Relaxed structures from a DFT study of SiCl4 adsorbed on bare α-quartz SiO2(0001), closed by siloxane bridges

They can include metastable forms and reference structures, such as a clean host or a free molecule. Learned potentials proposed many of the starting structures, and made any amorphous part.

A slab (Cl4H14O77Si36), relaxed in r2SCAN+rVV10 with the first 56 atoms held:
131
Lattice="12.8783 0 0 -6.4392 11.153 0 0 0 29" pbc="T T F"
O 4.898 0.035 5
H 0.004 0.703 5.009
O 0.299 1.628 5
H 8.283 2.296 5.009
O 8.578 3.221 5
H 3.683 3.89 5.009
O 3.978 4.815 5
H -0.916 5.483 5.009
O -0.621 6.408 5
H 7.363 7.076 5.009
O 7.658 8.001 5
H 2.764 8.669 5.009
O 3.058 9.595 5
H -1.836 10.263 5.009
H 6.634 0.006 5.192
H 2.035 1.599 5.192
H 10.314 3.192 5.192
H 5.714 4.786 5.192
H 1.115 6.379 5.192
H -3.485 7.972 5.192
H 4.794 9.565 5.192
O 7.541 0.274 5.441
O 2.942 1.867 5.441
O -1.658 3.46 5.441
O 6.621 5.053 5.441
O 2.022 6.647 5.441
O -2.578 8.24 5.441
O 5.701 9.833 5.441
Si 4.106 0.968 6.098
Si -0.493 2.562 6.098
Si 7.786 4.155 6.098
Si 3.187 5.748 6.098
Si -1.413 7.341 6.098
Si 6.866 8.935 6.098
Si 2.267 10.528 6.098
O 9.677 0.513 6.697
O 5.077 2.107 6.697
O 0.478 3.7 6.697
O 8.757 5.293 6.697
O 4.157 6.887 6.697
O -0.442 8.48 6.697
O -5.042 10.073 6.697
O -0.869 1.538 7.291
O 7.41 3.131 7.291
O 2.81 4.724 7.291
O -1.789 6.317 7.291
O 6.49 7.911 7.291
O 1.891 9.504 7.291
O -2.709 11.097 7.291
Si 10.744 0.739 7.89
Si 6.144 2.333 7.89
Si 1.545 3.926 7.89
Si -3.054 5.519 7.89
Si 5.224 7.113 7.89
Si 0.625 8.706 7.89
Si -3.974 10.299 7.89
O 6.547 0.881 8.455
O 1.945 2.474 8.458
O 10.223 4.066 8.457
O 5.624 5.661 8.459
O 1.024 7.253 8.456
O -3.576 8.846 8.457
O 4.711 10.441 8.455
O 10.15 1.572 9.133
O 5.555 3.168 9.134
O 0.951 4.761 9.132
O -3.648 6.353 9.133
O 4.633 7.949 9.133
O 0.036 9.542 9.134
O -4.563 11.135 9.134
Si 1.863 1.482 9.719
Si 10.139 3.073 9.718
Si 5.543 4.668 9.72
Si 0.941 6.26 9.717
Si -3.66 7.853 9.718
Si 4.624 9.449 9.717
Si 0.024 11.043 9.717
O 5.149 0.001 10.664
O 7.704 0.244 10.691
O 0.551 1.586 10.67
O 3.105 1.838 10.69
O 8.829 3.178 10.67
O -1.494 3.425 10.686
O 4.232 4.772 10.67
O 6.786 5.022 10.691
O -0.37 6.37 10.668
O 2.187 6.61 10.685
O 7.908 7.958 10.67
O -2.415 8.204 10.688
O 3.311 9.563 10.663
O 5.867 9.8 10.69
Si 7.832 0.316 12.306
Si 0.509 1.433 12.295
Si 3.232 1.912 12.306
Si 8.788 3.025 12.295
Si -1.365 3.504 12.3
Si 4.189 4.618 12.295
Si 6.913 5.098 12.306
Si -0.409 6.214 12.293
Si 2.318 6.69 12.3
Si 7.867 7.806 12.295
Si -2.286 8.282 12.302
Si 3.27 9.401 12.287
Si 5.993 9.877 12.305
Si -1.333 10.994 12.288
O 8.862 1.474 12.711
O 4.265 3.067 12.71
O -0.33 4.66 12.697
O 7.944 6.255 12.71
O 3.355 7.847 12.687
O -1.255 9.442 12.695
O -5.854 11.034 12.709
O 3.76 0.494 12.854
O 6.378 0.593 12.938
O -0.838 2.089 12.856
O 1.779 2.191 12.937
O 7.442 3.682 12.857
O 10.06 3.785 12.933
O 2.841 5.273 12.853
O 5.459 5.377 12.937
O -1.755 6.869 12.857
O 0.864 6.975 12.93
O 6.521 8.462 12.858
O -3.739 8.563 12.934
O 1.922 10.051 12.853
O 4.538 10.158 12.933
Cl 0.025 8.961 15.726
Cl 2.734 7.08 15.935
Cl -0.26 5.676 15.979
Si 0.816 7.293 16.546
Cl 0.776 7.444 18.562

A slab (Cl4H14O77Si36), relaxed in r2SCAN+rVV10 with the first 56 atoms held:
131
Lattice="12.8783 0 0 -6.4392 11.153 0 0 0 29" pbc="T T F"
O 4.898 0.035 5
H 0.004 0.703 5.009
O 0.299 1.628 5
H 8.283 2.296 5.009
O 8.578 3.221 5
H 3.683 3.89 5.009
O 3.978 4.815 5
H -0.916 5.483 5.009
O -0.621 6.408 5
H 7.363 7.076 5.009
O 7.658 8.001 5
H 2.764 8.669 5.009
O 3.058 9.595 5
H -1.836 10.263 5.009
H 6.634 0.006 5.192
H 2.035 1.599 5.192
H 10.314 3.192 5.192
H 5.714 4.786 5.192
H 1.115 6.379 5.192
H -3.485 7.972 5.192
H 4.794 9.565 5.192
O 7.541 0.274 5.441
O 2.942 1.867 5.441
O -1.658 3.46 5.441
O 6.621 5.053 5.441
O 2.022 6.647 5.441
O -2.578 8.24 5.441
O 5.701 9.833 5.441
Si 4.106 0.968 6.098
Si -0.493 2.562 6.098
Si 7.786 4.155 6.098
Si 3.187 5.748 6.098
Si -1.413 7.341 6.098
Si 6.866 8.935 6.098
Si 2.267 10.528 6.098
O 9.677 0.513 6.697
O 5.077 2.107 6.697
O 0.478 3.7 6.697
O 8.757 5.293 6.697
O 4.157 6.887 6.697
O -0.442 8.48 6.697
O -5.042 10.073 6.697
O -0.869 1.538 7.291
O 7.41 3.131 7.291
O 2.81 4.724 7.291
O -1.789 6.317 7.291
O 6.49 7.911 7.291
O 1.891 9.504 7.291
O -2.709 11.097 7.291
Si 10.744 0.739 7.89
Si 6.144 2.333 7.89
Si 1.545 3.926 7.89
Si -3.054 5.519 7.89
Si 5.224 7.113 7.89
Si 0.625 8.706 7.89
Si -3.974 10.299 7.89
O 6.548 0.881 8.456
O 1.944 2.474 8.459
O 10.223 4.066 8.457
O 5.621 5.66 8.457
O 1.03 7.255 8.455
O -3.572 8.847 8.456
O 4.707 10.441 8.459
O 10.147 1.573 9.131
O 5.549 3.166 9.132
O 0.955 4.762 9.133
O -3.647 6.354 9.133
O 4.635 7.948 9.134
O 0.036 9.542 9.134
O -4.563 11.134 9.134
Si 1.863 1.481 9.72
Si 10.138 3.072 9.717
Si 5.537 4.666 9.717
Si 0.945 6.263 9.717
Si -3.657 7.855 9.717
Si 4.623 9.448 9.72
Si 0.026 11.043 9.717
O 5.151 -0.001 10.664
O 7.707 0.244 10.69
O 0.553 1.584 10.672
O 3.107 1.837 10.691
O 8.829 3.181 10.671
O -1.493 3.419 10.684
O 4.227 4.772 10.67
O 6.784 5.015 10.685
O -0.368 6.376 10.664
O 2.188 6.614 10.69
O 7.909 7.967 10.665
O -2.414 8.205 10.689
O 3.31 9.553 10.67
O 5.865 9.804 10.692
Si 7.833 0.32 12.305
Si 0.511 1.432 12.297
Si 3.234 1.91 12.306
Si 8.791 3.03 12.296
Si -1.362 3.502 12.298
Si 4.188 4.619 12.295
Si 6.913 5.097 12.299
Si -0.408 6.213 12.288
Si 2.314 6.692 12.305
Si 7.869 7.809 12.29
Si -2.284 8.281 12.305
Si 3.268 9.4 12.295
Si 5.993 9.878 12.307
Si -1.33 10.992 12.288
O 8.864 1.478 12.71
O 4.265 3.068 12.71
O -0.322 4.657 12.682
O 7.944 6.255 12.694
O 3.345 7.849 12.709
O -1.249 9.439 12.694
O -5.854 11.033 12.712
O 3.763 0.492 12.854
O 6.378 0.597 12.934
O -0.836 2.089 12.857
O 1.782 2.189 12.939
O 7.446 3.687 12.86
O 10.065 3.788 12.932
O 2.842 5.276 12.859
O 5.46 5.377 12.933
O -1.757 6.862 12.853
O 0.859 6.973 12.933
O 6.522 8.461 12.856
O -3.738 8.563 12.935
O 1.922 10.057 12.857
O 4.539 10.157 12.937
Cl 9.166 6.03 15.761
Cl -0.478 5.385 15.934
Cl -1.538 8.513 15.944
Si -1.952 6.627 16.55
Cl -2.062 6.584 18.568

A slab (Cl4H14O77Si36), relaxed in r2SCAN+rVV10 with the first 56 atoms held:
131
Lattice="12.8783 0 0 -6.4392 11.153 0 0 0 29" pbc="T T F"
O 4.898 0.035 5
H 0.004 0.703 5.009
O 0.299 1.628 5
H 8.283 2.296 5.009
O 8.578 3.221 5
H 3.683 3.89 5.009
O 3.978 4.815 5
H -0.916 5.483 5.009
O -0.621 6.408 5
H 7.363 7.076 5.009
O 7.658 8.001 5
H 2.764 8.669 5.009
O 3.058 9.595 5
H -1.836 10.263 5.009
H 6.634 0.006 5.192
H 2.035 1.599 5.192
H 10.314 3.192 5.192
H 5.714 4.786 5.192
H 1.115 6.379 5.192
H -3.485 7.972 5.192
H 4.794 9.565 5.192
O 7.541 0.274 5.441
O 2.942 1.867 5.441
O -1.658 3.46 5.441
O 6.621 5.053 5.441
O 2.022 6.647 5.441
O -2.578 8.24 5.441
O 5.701 9.833 5.441
Si 4.106 0.968 6.098
Si -0.493 2.562 6.098
Si 7.786 4.155 6.098
Si 3.187 5.748 6.098
Si -1.413 7.341 6.098
Si 6.866 8.935 6.098
Si 2.267 10.528 6.098
O 9.677 0.513 6.697
O 5.077 2.107 6.697
O 0.478 3.7 6.697
O 8.757 5.293 6.697
O 4.157 6.887 6.697
O -0.442 8.48 6.697
O -5.042 10.073 6.697
O -0.869 1.538 7.291
O 7.41 3.131 7.291
O 2.81 4.724 7.291
O -1.789 6.317 7.291
O 6.49 7.911 7.291
O 1.891 9.504 7.291
O -2.709 11.097 7.291
Si 10.744 0.739 7.89
Si 6.144 2.333 7.89
Si 1.545 3.926 7.89
Si -3.054 5.519 7.89
Si 5.224 7.113 7.89
Si 0.625 8.706 7.89
Si -3.974 10.299 7.89
O 6.543 0.88 8.458
O 1.945 2.473 8.457
O 10.224 4.067 8.46
O 5.625 5.661 8.458
O 1.022 7.252 8.454
O -3.577 8.845 8.456
O 4.708 10.44 8.456
O 10.154 1.574 9.134
O 5.555 3.168 9.134
O 0.954 4.76 9.134
O -3.644 6.354 9.134
O 4.633 7.948 9.134
O 0.038 9.541 9.135
O -4.564 11.133 9.134
Si 1.862 1.481 9.718
Si 10.142 3.074 9.721
Si 5.543 4.668 9.72
Si 0.941 6.261 9.716
Si -3.658 7.854 9.718
Si 4.623 9.448 9.717
Si 0.024 11.041 9.72
O 7.705 0.246 10.691
O 0.55 1.586 10.668
O 3.107 1.835 10.688
O 8.83 3.179 10.671
O -1.494 3.427 10.693
O 4.23 4.772 10.668
O 6.785 5.023 10.692
O -0.372 6.367 10.665
O 2.185 6.618 10.684
O 7.908 7.957 10.67
O -2.415 8.216 10.687
O 3.309 9.56 10.665
O 5.866 9.8 10.69
O -1.288 11.145 10.671
Si 7.832 0.318 12.306
Si 0.507 1.431 12.293
Si 3.234 1.909 12.303
Si 8.787 3.027 12.297
Si -1.366 3.506 12.308
Si 4.186 4.619 12.293
Si 6.91 5.097 12.308
Si -0.414 6.214 12.291
Si 2.313 6.693 12.299
Si 7.866 7.805 12.295
Si -2.289 8.286 12.302
Si 3.267 9.401 12.289
Si 5.991 9.876 12.305
Si -1.33 10.991 12.296
O 8.864 1.475 12.711
O 4.262 3.068 12.71
O -0.334 4.663 12.706
O 7.941 6.254 12.712
O 3.349 7.848 12.695
O -1.256 9.439 12.71
O -5.856 11.033 12.708
O 2.836 5.274 12.846
O -1.764 6.866 12.847
O 3.762 0.494 12.856
O 6.379 0.596 12.938
O -0.836 2.09 12.859
O 1.78 2.186 12.933
O 7.44 3.681 12.858
O 10.058 3.785 12.938
O 5.455 5.377 12.937
O 0.858 6.975 12.927
O 6.519 8.46 12.857
O -3.742 8.564 12.935
O 1.921 10.053 12.854
O 4.537 10.157 12.934
Cl 1.491 3.859 15.714
Cl 2.657 6.941 15.945
Cl -0.604 6.386 16.029
Si 1.211 5.668 16.566
Cl 1.297 5.501 18.579

A slab (Cl4H14O77Si36), relaxed in r2SCAN+rVV10 with the first 56 atoms held:
131
Lattice="12.8783 0 0 -6.4392 11.153 0 0 0 29" pbc="T T F"
O 4.898 0.035 5
H 0.004 0.703 5.009
O 0.299 1.628 5
H 8.283 2.296 5.009
O 8.578 3.221 5
H 3.683 3.89 5.009
O 3.978 4.815 5
H -0.916 5.483 5.009
O -0.621 6.408 5
H 7.363 7.076 5.009
O 7.658 8.001 5
H 2.764 8.669 5.009
O 3.058 9.595 5
H -1.836 10.263 5.009
H 6.634 0.006 5.192
H 2.035 1.599 5.192
H 10.314 3.192 5.192
H 5.714 4.786 5.192
H 1.115 6.379 5.192
H -3.485 7.972 5.192
H 4.794 9.565 5.192
O 7.541 0.274 5.441
O 2.942 1.867 5.441
O -1.658 3.46 5.441
O 6.621 5.053 5.441
O 2.022 6.647 5.441
O -2.578 8.24 5.441
O 5.701 9.833 5.441
Si 4.106 0.968 6.098
Si -0.493 2.562 6.098
Si 7.786 4.155 6.098
Si 3.187 5.748 6.098
Si -1.413 7.341 6.098
Si 6.866 8.935 6.098
Si 2.267 10.528 6.098
O 9.677 0.513 6.697
O 5.077 2.107 6.697
O 0.478 3.7 6.697
O 8.757 5.293 6.697
O 4.157 6.887 6.697
O -0.442 8.48 6.697
O -5.042 10.073 6.697
O -0.869 1.538 7.291
O 7.41 3.131 7.291
O 2.81 4.724 7.291
O -1.789 6.317 7.291
O 6.49 7.911 7.291
O 1.891 9.504 7.291
O -2.709 11.097 7.291
Si 10.744 0.739 7.89
Si 6.144 2.333 7.89
Si 1.545 3.926 7.89
Si -3.054 5.519 7.89
Si 5.224 7.113 7.89
Si 0.625 8.706 7.89
Si -3.974 10.299 7.89
O 6.549 0.882 8.455
O 1.948 2.474 8.455
O 10.225 4.067 8.458
O 5.622 5.66 8.457
O 1.025 7.254 8.459
O -3.575 8.846 8.456
O 4.703 10.44 8.457
O 10.155 1.575 9.134
O 5.551 3.167 9.133
O 0.956 4.761 9.134
O -3.648 6.354 9.132
O 4.631 7.947 9.133
O 0.034 9.542 9.133
O -4.563 11.135 9.134
Si 1.864 1.483 9.717
Si 10.142 3.075 9.719
Si 5.539 4.667 9.718
Si 0.944 6.261 9.72
Si -3.658 7.854 9.717
Si 4.619 9.446 9.718
Si 0.025 11.043 9.717
O 5.15 0.003 10.663
O 7.707 0.241 10.69
O 0.55 1.593 10.664
O 3.105 1.838 10.691
O 8.83 3.179 10.669
O -1.494 3.431 10.69
O 4.229 4.771 10.67
O 6.785 5.019 10.686
O -0.368 6.365 10.67
O 2.187 6.615 10.691
O 7.909 7.963 10.668
O -2.413 8.204 10.685
O 3.308 9.552 10.67
O 5.864 9.797 10.688
Si 7.832 0.318 12.305
Si 0.507 1.435 12.288
Si 3.232 1.91 12.306
Si 8.787 3.026 12.294
Si -1.367 3.505 12.305
Si 4.189 4.619 12.295
Si 6.914 5.098 12.3
Si -0.411 6.211 12.295
Si 2.313 6.691 12.307
Si 7.87 7.807 12.293
Si -2.282 8.284 12.3
Si 3.268 9.4 12.295
Si 5.992 9.876 12.302
Si -1.33 10.994 12.287
O 8.864 1.475 12.709
O 4.263 3.067 12.711
O -0.335 4.66 12.71
O 7.949 6.253 12.697
O 3.344 7.848 12.71
O -1.245 9.44 12.688
O -5.855 11.035 12.695
O 3.762 0.492 12.852
O 6.378 0.599 12.933
O -0.839 2.088 12.854
O 1.778 2.186 12.937
O 7.441 3.683 12.855
O 10.058 3.784 12.936
O 2.843 5.275 12.858
O 5.461 5.378 12.934
O -1.759 6.866 12.853
O 0.859 6.97 12.937
O 6.524 8.462 12.857
O -3.736 8.568 12.93
O 1.922 10.056 12.858
O 4.54 10.157 12.935
Cl -4.564 10.562 15.724
Cl -1.874 8.653 15.936
Cl 7.995 7.281 15.976
Si -3.79 8.887 16.545
Cl -3.831 9.038 18.561
